Relaxed surfaces of PtSb31In32 (Cm)

Miller indices refer to the conventional cell with roughly a = 30.4 Å, b = 9.2 Å, c = 15.9 Å, beta = 100.1°. A slab's termination, or an adsorbate's site, needn't be the most stable one. Unless it was free, the lattice is the bulk crystal's, which may come from another functional.

A (511) slab (64 In, 2 Pt and 62 Sb atoms), relaxed in RPBE with the first 64 atoms held:
128
Lattice="18.9551 0 0 9.419 26.821 0 0 0 21.6774" pbc="T T F"
In 16.602 4.946 9.7
In 2.396 4.955 9.716
In 7.163 4.959 9.718
In 11.894 4.955 9.718
Sb 4.779 6.622 9.727
Sb 9.523 6.636 9.712
Sb 14.247 6.64 9.652
Sb 18.978 6.624 9.708
In 16.574 11.636 9.707
In 21.365 11.642 9.715
In 11.698 11.739 9.651
In 7.286 11.769 9.71
Sb 4.799 13.328 9.715
Pt 9.509 13.327 9.734
Sb 14.182 13.313 9.716
Sb 18.978 13.328 9.724
In 7.094 18.345 9.714
In 11.853 18.352 9.728
In 16.593 18.365 9.707
In 21.335 18.352 9.716
Sb 9.474 20.021 9.729
Sb 14.217 20.036 9.711
Sb 18.963 20.034 9.722
In 21.341 25.04 9.728
In 26.035 25.038 9.732
In 11.829 25.069 9.704
In 16.586 25.075 9.708
Sb 9.445 26.738 9.698
Sb 14.205 26.741 9.716
Sb 18.972 26.742 9.742
Sb 23.687 26.741 9.725
Sb 23.695 20.03 9.771
In 9.431 14.937 11.906
In 14.218 8.326 12.034
Sb 11.847 10.028 12.04
In 4.775 1.599 12.086
In 9.519 1.611 12.119
In 14.256 1.591 12.101
In 18.988 1.603 12.069
Sb 2.406 3.279 12.084
Sb 7.143 3.276 12.087
Sb 11.89 3.275 12.09
Sb 16.616 3.28 12.076
In 4.786 8.325 12.083
In 9.514 8.314 12.085
In 18.98 8.301 12.075
Sb 7.169 10.024 12.067
Sb 16.606 9.98 12.088
Sb 21.353 9.981 12.095
In 14.21 15.012 12.068
In 18.966 15.027 12.101
In 23.698 15.023 12.063
Sb 7.103 16.687 12.076
Sb 11.816 16.652 12.069
Sb 16.585 16.688 12.078
Sb 21.35 16.719 12.106
In 9.474 21.71 12.095
In 14.211 21.717 12.084
In 18.948 21.721 12.09
Sb 11.836 23.396 12.08
Sb 16.58 23.399 12.08
Sb 21.339 23.354 12.114
Sb 26.038 23.353 12.126
In 23.69 21.602 12.249
Sb 2.41 3.572 7.126
Sb 7.161 3.567 7.134
Sb 11.888 3.572 7.123
Sb 16.616 3.571 7.104
Sb 7.161 10.336 7.137
Sb 11.86 10.31 7.069
Sb 16.625 10.293 7.106
Sb 21.368 10.278 7.125
Sb 16.585 16.983 7.12
Sb 21.313 16.996 7.12
Sb 11.835 23.683 7.118
Sb 16.584 23.693 7.12
Sb 21.326 23.679 7.134
Sb 26.055 23.671 7.139
Sb 11.769 16.839 7.23
Sb 7.123 16.907 7.168
In 9.533 2.142 7.916
In 14.254 2.144 7.897
In 4.784 2.154 7.911
In 18.984 2.153 7.886
In 4.798 8.888 7.947
In 9.517 8.882 7.903
In 14.229 8.892 7.858
In 18.99 8.859 7.901
In 14.234 15.559 7.944
In 18.955 15.556 7.916
In 23.665 15.57 7.932
In 9.477 22.252 7.924
In 14.212 22.27 7.905
In 18.947 22.267 7.915
In 23.688 22.261 7.948
In 9.398 15.508 8.258
In 7.143 18.977 13.836
In 21.321 19.038 13.837
In 2.407 5.518 13.892
In 7.148 5.51 13.896
In 11.883 5.516 13.891
In 16.613 5.519 13.884
In 7.111 12.234 13.891
In 11.872 12.236 13.868
In 16.597 12.221 13.891
In 21.341 12.224 13.896
In 11.848 18.884 13.878
In 16.582 18.912 13.892
In 11.832 25.626 13.892
In 16.573 25.623 13.901
In 21.306 25.608 13.904
In 26.052 25.614 13.905
Pt 23.714 20.047 14.368
Sb 14.245 6.957 14.644
Sb 9.493 13.697 14.554
Sb 4.782 0.226 14.68
Sb 9.524 0.217 14.699
Sb 14.258 0.211 14.689
Sb 18.998 0.234 14.665
Sb 4.782 6.943 14.676
Sb 9.514 6.936 14.677
Sb 18.986 6.934 14.672
Sb 18.967 13.639 14.685
Sb 14.235 13.653 14.676
Sb 23.701 13.66 14.671
Sb 14.213 20.335 14.671
Sb 9.524 20.372 14.696
Sb 18.917 20.386 14.698

A (511) slab with C added as an adsorbate (1 C, 64 In, 2 Pt and 62 Sb atoms), relaxed in RPBE with the first 64 atoms held:
129
Lattice="18.9551 0 0 9.419 26.821 0 0 0 21.6774" pbc="T T F"
Sb 11.86 10.31 5.819
Sb 2.41 3.572 5.876
Sb 7.161 3.567 5.884
Sb 11.888 3.572 5.873
Sb 16.616 3.571 5.854
Sb 7.161 10.336 5.887
Sb 16.625 10.293 5.856
Sb 21.368 10.278 5.875
Sb 7.123 16.907 5.918
Sb 16.585 16.983 5.87
Sb 21.313 16.996 5.87
Sb 11.835 23.683 5.868
Sb 16.584 23.693 5.87
Sb 21.326 23.679 5.884
Sb 26.055 23.671 5.889
Sb 11.769 16.839 5.98
In 14.254 2.144 6.647
In 18.984 2.153 6.636
In 14.229 8.892 6.608
In 9.533 2.142 6.666
In 4.784 2.154 6.661
In 4.798 8.888 6.697
In 9.517 8.882 6.653
In 18.99 8.859 6.651
In 14.234 15.559 6.694
In 18.955 15.556 6.666
In 23.665 15.57 6.682
In 9.477 22.252 6.674
In 14.212 22.27 6.655
In 18.947 22.267 6.665
In 23.688 22.261 6.698
In 9.398 15.508 7.008
In 16.602 4.946 8.45
Sb 14.247 6.64 8.402
In 11.698 11.739 8.401
Sb 9.445 26.738 8.448
In 2.396 4.955 8.466
In 7.163 4.959 8.468
In 11.894 4.955 8.468
Sb 4.779 6.622 8.477
Sb 9.523 6.636 8.462
Sb 18.978 6.624 8.458
In 16.574 11.636 8.457
In 21.365 11.642 8.465
In 7.286 11.769 8.46
Sb 4.799 13.328 8.465
Pt 9.509 13.327 8.484
Sb 14.182 13.313 8.466
Sb 18.978 13.328 8.474
In 7.094 18.345 8.464
In 11.853 18.352 8.478
In 16.593 18.365 8.457
In 21.335 18.352 8.466
Sb 9.474 20.021 8.479
Sb 14.217 20.036 8.461
Sb 18.963 20.034 8.472
Sb 23.695 20.03 8.521
In 21.341 25.04 8.478
In 26.035 25.038 8.482
In 11.829 25.069 8.454
In 16.586 25.075 8.458
Sb 14.205 26.741 8.466
Sb 18.972 26.742 8.492
Sb 23.687 26.741 8.475
Sb 11.862 9.978 10.743
Sb 2.413 3.257 10.829
Sb 7.155 3.256 10.833
Sb 11.892 3.256 10.833
Sb 16.623 3.257 10.82
Sb 7.161 9.992 10.789
Sb 16.612 9.956 10.821
Sb 21.349 9.964 10.834
In 9.446 14.882 10.752
Sb 11.845 16.597 10.792
Sb 16.602 16.635 10.806
Sb 7.129 16.659 10.825
Sb 21.347 23.334 10.842
Sb 26.042 23.339 10.847
Sb 11.836 23.364 10.818
Sb 16.585 23.362 10.818
In 4.785 1.535 10.931
In 14.26 1.531 10.942
In 18.998 1.532 10.911
In 14.244 8.247 10.86
In 18.984 8.233 10.921
In 4.773 8.27 10.903
In 9.513 8.255 10.929
In 14.237 14.924 10.928
In 18.991 14.936 10.938
In 23.679 14.981 10.919
Sb 21.308 16.705 10.861
In 14.21 21.651 10.932
In 9.524 1.535 10.951
In 9.475 21.634 10.957
In 18.955 21.638 10.958
In 23.701 21.571 11.055
In 11.886 12.137 12.625
In 2.412 5.464 12.663
In 7.149 5.459 12.668
In 11.88 5.461 12.664
In 16.617 5.462 12.654
In 16.604 12.142 12.682
In 7.105 12.165 12.655
In 21.349 12.16 12.686
In 11.868 18.786 12.651
In 16.557 18.82 12.656
In 21.312 25.542 12.669
In 11.835 25.561 12.666
In 16.577 25.554 12.67
In 26.057 25.551 12.669
In 7.258 18.829 12.809
In 21.202 18.843 12.864
Pt 23.709 19.736 13.065
Sb 9.508 13.592 13.352
Sb 9.527 0.144 13.511
Sb 14.263 0.143 13.501
Sb 4.787 0.152 13.497
Sb 19.002 0.163 13.487
Sb 4.786 6.898 13.479
Sb 9.515 6.879 13.498
Sb 14.244 6.904 13.452
Sb 18.989 6.869 13.497
Sb 14.232 13.549 13.505
Sb 18.969 13.553 13.51
Sb 23.709 13.585 13.497
Sb 14.204 20.22 13.476
Sb 9.599 20.265 13.54
Sb 18.837 20.285 13.55
C 23.717 20.628 14.548

A (511) slab (64 In, 2 Pt and 62 Sb atoms), relaxed in RPBE with the first 64 atoms held:
128
Lattice="18.9551 0 0 9.419 26.821 0 0 0 21.6774" pbc="T T F"
Sb 11.86 10.31 5.819
Sb 2.41 3.572 5.876
Sb 7.161 3.567 5.884
Sb 11.888 3.572 5.873
Sb 16.616 3.571 5.854
Sb 7.161 10.336 5.887
Sb 16.625 10.293 5.856
Sb 21.368 10.278 5.875
Sb 7.123 16.907 5.918
Sb 16.585 16.983 5.87
Sb 21.313 16.996 5.87
Sb 11.835 23.683 5.868
Sb 16.584 23.693 5.87
Sb 21.326 23.679 5.884
Sb 26.055 23.671 5.889
Sb 11.769 16.839 5.98
In 14.254 2.144 6.647
In 18.984 2.153 6.636
In 14.229 8.892 6.608
In 9.533 2.142 6.666
In 4.784 2.154 6.661
In 4.798 8.888 6.697
In 9.517 8.882 6.653
In 18.99 8.859 6.651
In 14.234 15.559 6.694
In 18.955 15.556 6.666
In 23.665 15.57 6.682
In 9.477 22.252 6.674
In 14.212 22.27 6.655
In 18.947 22.267 6.665
In 23.688 22.261 6.698
In 9.398 15.508 7.008
In 16.602 4.946 8.45
Sb 14.247 6.64 8.402
In 11.698 11.739 8.401
Sb 9.445 26.738 8.448
In 2.396 4.955 8.466
In 7.163 4.959 8.468
In 11.894 4.955 8.468
Sb 4.779 6.622 8.477
Sb 9.523 6.636 8.462
Sb 18.978 6.624 8.458
In 16.574 11.636 8.457
In 21.365 11.642 8.465
In 7.286 11.769 8.46
Sb 4.799 13.328 8.465
Pt 9.509 13.327 8.484
Sb 14.182 13.313 8.466
Sb 18.978 13.328 8.474
In 7.094 18.345 8.464
In 11.853 18.352 8.478
In 16.593 18.365 8.457
In 21.335 18.352 8.466
Sb 9.474 20.021 8.479
Sb 14.217 20.036 8.461
Sb 18.963 20.034 8.472
Sb 23.695 20.03 8.521
In 21.341 25.04 8.478
In 26.035 25.038 8.482
In 11.829 25.069 8.454
In 16.586 25.075 8.458
Sb 14.205 26.741 8.466
Sb 18.972 26.742 8.492
Sb 23.687 26.741 8.475
Sb 11.886 9.957 10.733
In 9.443 14.927 10.677
Sb 2.413 3.254 10.828
Sb 7.152 3.256 10.832
Sb 11.893 3.257 10.835
Sb 16.626 3.255 10.821
Sb 16.609 9.942 10.818
Sb 7.159 9.979 10.784
Sb 21.353 9.954 10.83
Sb 11.844 16.635 10.816
Sb 7.103 16.69 10.841
Sb 16.59 16.653 10.817
Sb 21.326 16.693 10.847
Sb 11.85 23.374 10.82
Sb 16.556 23.38 10.824
In 4.783 1.536 10.93
In 14.26 1.538 10.939
In 18.998 1.536 10.913
In 14.245 8.22 10.887
In 18.983 8.231 10.929
In 4.78 8.259 10.918
In 9.524 8.257 10.934
In 14.223 14.931 10.924
In 18.967 14.946 10.942
In 23.694 14.971 10.908
In 9.5 21.65 10.935
In 14.206 21.636 10.937
In 23.671 21.649 10.944
In 18.91 21.664 10.93
Sb 26.061 23.349 10.881
Sb 21.299 23.364 10.876
In 9.523 1.545 10.951
In 11.871 12.139 12.588
In 7.124 12.17 12.627
In 7.113 18.995 12.584
In 21.323 19.018 12.569
In 2.414 5.449 12.68
In 16.623 5.44 12.683
In 7.154 5.451 12.681
In 11.886 5.45 12.687
In 16.595 12.138 12.667
In 21.347 12.157 12.673
In 11.837 18.819 12.673
In 16.577 18.833 12.673
In 11.838 25.56 12.68
In 16.569 25.563 12.689
In 21.306 25.579 12.704
In 26.051 25.573 12.696
Pt 23.691 20.098 13.079
Sb 9.509 13.634 13.292
Sb 4.782 0.163 13.505
Sb 9.513 0.163 13.522
Sb 14.262 0.164 13.517
Sb 19.007 0.166 13.493
Sb 4.786 6.877 13.493
Sb 9.519 6.871 13.502
Sb 14.257 6.871 13.483
Sb 18.993 6.858 13.503
Sb 14.222 13.543 13.491
Sb 18.965 13.552 13.502
Sb 23.715 13.577 13.481
Sb 9.524 20.311 13.517
Sb 14.211 20.253 13.498
Sb 18.904 20.31 13.508
